Relaxed structures: P63/mmc MoTe2(0001) on R3m Sb2TeSe2(0001)

4 cells of MoTe2(0001) on 3 of Sb2TeSe2(0001), with [2-1-10] along [10-10]; the film is strained by +0.5% and +0.5% in the plane and −0.2% along its normal. The learned potential PET-MAD placed the film on the substrate, for up to three pairs of terminations. DFT then relaxed up to 6 Å on each side of the interface, with the rest of the substrate held and the rest of the film rigid, and the same atoms of each slab alone.

The interface (16 Mo, 18 Sb, 18 Se and 41 Te atoms), relaxed in r2SCAN+rVV10:
93
Lattice="0 7.1247 0 -6.1702 -3.5624 0 0 0 69.12" pbc="T T F"
Se -6.165 -1.188 6.98
Se -4.108 2.375 6.98
Se -2.052 5.937 6.98
Sb -4.111 0 8.475
Sb -6.168 3.562 8.475
Sb -2.054 3.562 8.475
Se -6.165 1.19 10.306
Se -2.051 1.19 10.306
Se -4.108 4.752 10.306
Sb -2.057 -1.187 12.155
Sb -4.114 2.375 12.155
Sb 0 2.375 12.155
Te -4.114 0 13.924
Te 0 0 13.924
Te -2.057 3.562 13.924
Se -4.114 -2.375 16.912
Se -2.057 1.187 16.912
Se 0 4.75 16.912
Sb -2.057 -1.187 18.419
Sb -4.114 2.375 18.419
Sb 0 2.375 18.419
Se -4.114 0 20.226
Se 0 0 20.226
Se -2.057 3.562 20.226
Sb -4.114 -2.375 22.073
Sb -2.057 1.187 22.073
Sb 0 4.75 22.073
Te -2.057 -1.187 23.843
Te -4.114 2.375 23.843
Te 0 2.375 23.843
Se -4.114 0 26.831
Se 0 0 26.831
Se -2.057 3.562 26.831
Sb -4.114 -2.375 28.338
Sb -2.057 1.187 28.338
Sb 0 4.75 28.338
Se -4.102 2.368 30.165
Se -0.002 2.392 30.163
Se -2.069 5.929 30.166
Sb -4.112 0 31.992
Sb -0.003 0.002 31.978
Sb -2.062 3.561 31.991
Te -4.138 -2.387 33.761
Te -2.036 1.17 33.762
Te 0.001 4.78 33.75
Te -6.162 -3.355 37.39
Te -3.062 -1.561 37.405
Te -6.161 0.191 37.414
Te -3.09 2.001 37.405
Mo -5.124 -1.583 39.189
Mo -2.045 0.221 39.187
Mo -5.142 1.988 39.188
Mo -2.049 3.773 39.191
Te -6.162 -3.354 40.977
Te -3.07 -1.565 40.976
Te -6.16 0.2 40.975
Te -3.083 1.994 40.976
Te -5.133 -1.572 44.462
Te -2.047 0.209 44.462
Te -5.133 1.99 44.462
Te -2.047 3.772 44.462
Mo -6.16 -3.354 46.252
Mo -3.074 -1.573 46.252
Mo -6.16 0.208 46.252
Mo -3.074 1.989 46.252
Te -5.133 -1.575 48.044
Te -2.048 0.206 48.044
Te -5.133 1.987 48.044
Te -2.048 3.768 48.044
Te -6.156 -3.358 51.564
Te -3.071 -1.577 51.564
Te -6.156 0.204 51.564
Te -3.071 1.986 51.564
Mo -5.131 -1.577 53.355
Mo -2.046 0.205 53.355
Mo -5.131 1.986 53.355
Mo -2.046 3.767 53.355
Te -6.156 -3.359 55.145
Te -3.071 -1.578 55.145
Te -6.156 0.203 55.145
Te -3.071 1.985 55.145
Te -5.129 -1.571 58.597
Te -2.044 0.21 58.597
Te -5.129 1.991 58.597
Te -2.044 3.772 58.597
Mo -6.157 -3.353 60.385
Mo -3.072 -1.571 60.385
Mo -6.157 0.21 60.385
Mo -3.072 1.991 60.385
Te -5.128 -1.574 62.17
Te -2.043 0.207 62.17
Te -5.128 1.988 62.17
Te -2.043 3.77 62.17

The strained slab of P63/mmc MoTe2(0001) alone (16 Mo and 32 Te atoms), relaxed in r2SCAN+rVV10:
48
Lattice="0 7.1247 0 -6.1702 -3.5624 0 0 0 38.4" pbc="T T F"
Te -6.158 -3.356 6.822
Te -3.074 -1.575 6.822
Te -6.159 0.206 6.822
Te -3.073 1.987 6.822
Mo -5.133 -1.574 8.606
Mo -2.048 0.207 8.606
Mo -5.133 1.988 8.606
Mo -2.048 3.769 8.606
Te -6.158 -3.356 10.394
Te -3.073 -1.574 10.395
Te -6.158 0.206 10.394
Te -3.073 1.988 10.395
Te -5.134 -1.567 13.87
Te -2.049 0.214 13.87
Te -5.134 1.995 13.87
Te -2.049 3.776 13.87
Mo -6.161 -3.35 15.66
Mo -3.076 -1.569 15.66
Mo -6.161 0.212 15.66
Mo -3.076 1.993 15.66
Te -5.135 -1.571 17.452
Te -2.05 0.21 17.452
Te -5.135 1.992 17.452
Te -2.05 3.773 17.452
Te -6.158 -3.353 20.972
Te -3.073 -1.572 20.972
Te -6.158 0.209 20.972
Te -3.073 1.99 20.972
Mo -5.133 -1.572 22.763
Mo -2.047 0.209 22.763
Mo -5.133 1.99 22.763
Mo -2.047 3.771 22.763
Te -6.158 -3.354 24.552
Te -3.073 -1.573 24.552
Te -6.158 0.208 24.552
Te -3.073 1.989 24.552
Te -5.13 -1.567 28.005
Te -2.045 0.215 28.005
Te -5.13 1.996 28.005
Te -2.045 3.777 28.005
Mo -6.159 -3.348 29.793
Mo -3.073 -1.567 29.793
Mo -6.159 0.214 29.793
Mo -3.073 1.995 29.793
Te -5.13 -1.57 31.578
Te -2.044 0.212 31.578
Te -5.13 1.993 31.578
Te -2.044 3.774 31.578
